Relaxed structures: Pm-3m ScPt3(100) on P63mc BeO(10-10)

3 cells of ScPt3(100) on 4 of BeO(10-10), with [011] along [1-210]; the film is strained by +3.6% and −4.3% in the plane and +0.5% along its normal. The learned potential PET-MAD placed the film on the substrate, for up to three pairs of terminations. DFT then relaxed up to 6 Å on each side of the interface, with the rest of the substrate held and the rest of the film rigid, and the same atoms of each slab alone.

The strained slab of Pm-3m ScPt3(100) alone (27 Pt and 9 Sc atoms), relaxed in r2SCAN+rVV10:
36
Lattice="-5.3774 0 0 -2.6887 -8.7324 0 0 0 23.04" pbc="T T F"
Sc -4.036 -7.987 6.611
Sc -6.725 -5.077 6.611
Sc -4.036 -2.166 6.611
Pt -6.725 -7.986 6.68
Pt -4.036 -5.076 6.68
Pt -1.347 -2.165 6.68
Pt -5.38 -6.531 8.611
Pt -2.692 -6.531 8.615
Pt -5.38 -3.62 8.615
Pt -2.692 -3.62 8.611
Pt -5.38 -0.71 8.611
Pt -2.692 -0.71 8.615
Pt -6.725 -7.987 10.602
Sc -4.036 -7.987 10.589
Sc -6.725 -5.076 10.589
Pt -4.036 -5.076 10.602
Sc -4.036 -2.165 10.589
Pt -1.347 -2.165 10.602
Pt -5.38 -6.532 12.578
Pt -2.692 -6.531 12.579
Pt -5.38 -3.62 12.579
Pt -2.692 -3.621 12.578
Pt -5.38 -0.711 12.578
Pt -2.692 -0.71 12.579
Pt -6.726 -7.987 14.546
Pt -4.038 -5.076 14.546
Pt -1.349 -2.165 14.546
Sc -4.037 -7.986 14.613
Sc -6.726 -5.075 14.613
Sc -4.037 -2.165 14.613
Pt -5.379 -6.531 16.472
Pt -2.69 -6.531 16.472
Pt -5.379 -3.62 16.472
Pt -2.69 -3.62 16.472
Pt -5.379 -0.709 16.472
Pt -2.69 -0.709 16.472

The interface (56 Be, 56 O, 27 Pt and 9 Sc atoms), relaxed in r2SCAN+rVV10:
148
Lattice="-5.3774 0 0 -2.6887 -8.7324 0 0 0 40.32" pbc="T T F"
O -5.379 -5.989 6.769
O -2.69 -5.989 6.769
O -5.379 -1.623 6.769
O -2.69 -1.623 6.769
Be -5.379 -4.506 6.992
Be -2.69 -4.506 6.992
Be -5.379 -0.14 6.992
Be -2.69 -0.14 6.992
Be -6.723 -6.535 7.404
Be -4.034 -6.535 7.404
Be -4.034 -2.169 7.404
Be -1.345 -2.169 7.404
O -6.724 -8.194 7.469
O -4.035 -8.194 7.469
O -4.035 -3.828 7.469
O -1.346 -3.828 7.469
O -6.723 -6.01 9.062
O -4.034 -6.01 9.062
Be -6.722 -4.381 9.093
Be -4.033 -4.381 9.093
O -4.034 -1.644 9.062
O -1.345 -1.644 9.062
Be -4.033 -0.015 9.093
Be -1.344 -0.015 9.093
O -5.377 -8.195 9.82
O -2.689 -8.195 9.82
Be -5.378 -6.539 9.813
Be -2.689 -6.539 9.813
O -5.377 -3.829 9.82
O -2.689 -3.829 9.82
Be -5.378 -2.173 9.813
Be -2.689 -2.173 9.813
O -5.377 -6.017 11.375
O -2.689 -6.017 11.375
Be -5.377 -4.366 11.375
Be -2.689 -4.366 11.375
O -5.377 -1.65 11.375
O -2.689 -1.65 11.375
Be -2.689 0 11.375
Be 0 0 11.375
O -6.722 -8.2 12.151
O -4.033 -8.2 12.151
Be -6.722 -6.55 12.151
Be -4.033 -6.55 12.151
O -4.033 -3.833 12.151
O -1.344 -3.833 12.151
Be -4.033 -2.183 12.151
Be -1.344 -2.183 12.151
O -6.722 -6.017 13.703
O -4.033 -6.017 13.703
Be -4.033 -4.366 13.703
Be -1.344 -4.366 13.703
O -4.033 -1.65 13.703
O -1.344 -1.65 13.703
Be -4.033 0 13.703
Be -1.344 0 13.703
O -5.377 -8.2 14.479
O -2.689 -8.2 14.479
Be -5.377 -6.55 14.479
Be -2.689 -6.55 14.479
O -5.377 -3.833 14.479
O -2.689 -3.833 14.479
Be -5.377 -2.183 14.479
Be -2.689 -2.183 14.479
O -5.377 -6.017 16.032
O -2.689 -6.017 16.032
Be -5.377 -4.366 16.032
Be -2.689 -4.366 16.032
O -5.377 -1.65 16.032
O -2.689 -1.65 16.032
Be -2.689 0 16.032
Be 0 0 16.032
O -6.722 -8.2 16.808
O -4.033 -8.2 16.808
Be -6.722 -6.55 16.808
Be -4.033 -6.55 16.808
O -4.033 -3.833 16.808
O -1.344 -3.833 16.808
Be -4.033 -2.183 16.808
Be -1.344 -2.183 16.808
Be -6.722 -8.728 18.367
Be -4.033 -8.728 18.367
O -6.723 -6.012 18.36
O -4.032 -6.012 18.36
Be -4.033 -4.354 18.365
Be -1.345 -4.354 18.364
O -4.033 -1.645 18.367
O -1.345 -1.645 18.368
O -5.378 -8.195 19.126
O -2.688 -8.194 19.128
Be -5.378 -6.555 19.109
Be -2.689 -6.556 19.115
O -5.378 -3.821 19.121
O -2.689 -3.823 19.122
Be -5.378 -2.182 19.132
Be -2.689 -2.183 19.131
Be -5.376 -8.717 20.735
Be -2.689 -8.718 20.741
O -5.378 -5.988 20.68
O -2.689 -5.988 20.702
Be -5.379 -4.343 20.714
Be -2.689 -4.343 20.718
O -5.378 -1.634 20.726
O -2.69 -1.634 20.724
Be -6.714 -6.574 21.321
Be -4.042 -6.578 21.319
O -6.721 -8.123 21.379
O -4.033 -8.126 21.378
O -4.035 -3.816 21.395
O -1.346 -3.815 21.395
Be -4.031 -2.252 21.395
Be -1.347 -2.251 21.396
Pt -6.708 -4.739 23.635
Pt -4.048 -4.72 23.634
Pt -6.74 -7.752 23.653
Pt -4.056 -7.708 23.662
Pt -4.039 -1.82 23.803
Pt -1.351 -1.81 23.806
Sc -2.693 -6.183 25.523
Pt -5.382 -6.168 25.611
Sc -5.383 -3.338 25.63
Pt -2.693 -3.295 25.656
Pt -5.38 -0.318 25.693
Sc -2.693 -0.296 25.665
Pt -6.728 -7.597 27.632
Pt -4.036 -7.601 27.632
Pt -6.728 -4.729 27.626
Pt -4.034 -4.733 27.627
Pt -4.039 -1.813 27.626
Pt -1.349 -1.811 27.62
Pt -5.382 -6.166 29.606
Sc -2.692 -6.167 29.609
Sc -5.381 -3.256 29.609
Pt -2.693 -3.256 29.606
Pt -5.382 -0.345 29.606
Sc -2.692 -0.345 29.609
Pt -6.724 -7.62 31.608
Pt -4.037 -7.62 31.608
Pt -6.725 -4.709 31.608
Pt -4.035 -4.709 31.608
Pt -4.037 -1.799 31.608
Pt -1.347 -1.798 31.608
Pt -5.381 -6.163 33.559
Pt -2.692 -3.252 33.559
Pt -5.381 -0.341 33.559
Sc -2.692 -6.163 33.653
Sc -5.38 -3.253 33.653
Sc -2.692 -0.342 33.653

The strained slab of Pm-3m ScPt3(100) alone (27 Pt and 9 Sc atoms), relaxed in r2SCAN+rVV10:
36
Lattice="-5.3774 0 0 -2.6887 -8.7324 0 0 0 23.04" pbc="T T F"
Pt -6.733 -7.539 6.553
Pt -4.044 -7.539 6.551
Pt -6.733 -4.628 6.552
Pt -4.044 -4.628 6.553
Pt -4.044 -1.717 6.552
Pt -1.355 -1.718 6.553
Sc -2.7 -6.084 8.42
Sc -5.389 -3.172 8.42
Sc -2.7 -0.262 8.42
Pt -5.389 -6.083 8.467
Pt -2.7 -3.173 8.467
Pt -5.389 -0.262 8.467
Pt -6.733 -7.539 10.447
Pt -4.045 -7.539 10.447
Pt -6.733 -4.628 10.447
Pt -4.045 -4.629 10.447
Pt -4.045 -1.717 10.447
Pt -1.356 -1.718 10.447
Pt -5.389 -6.083 12.425
Sc -2.7 -6.084 12.428
Sc -5.389 -3.174 12.428
Pt -2.701 -3.173 12.425
Pt -5.389 -0.262 12.425
Sc -2.7 -0.263 12.428
Pt -6.732 -7.537 14.427
Pt -4.044 -7.537 14.427
Pt -6.733 -4.627 14.427
Pt -4.043 -4.626 14.427
Pt -4.044 -1.716 14.427
Pt -1.354 -1.716 14.427
Pt -5.388 -6.08 16.378
Pt -2.7 -3.169 16.378
Pt -5.388 -0.258 16.378
Sc -2.699 -6.081 16.472
Sc -5.388 -3.17 16.472
Sc -2.699 -0.259 16.472
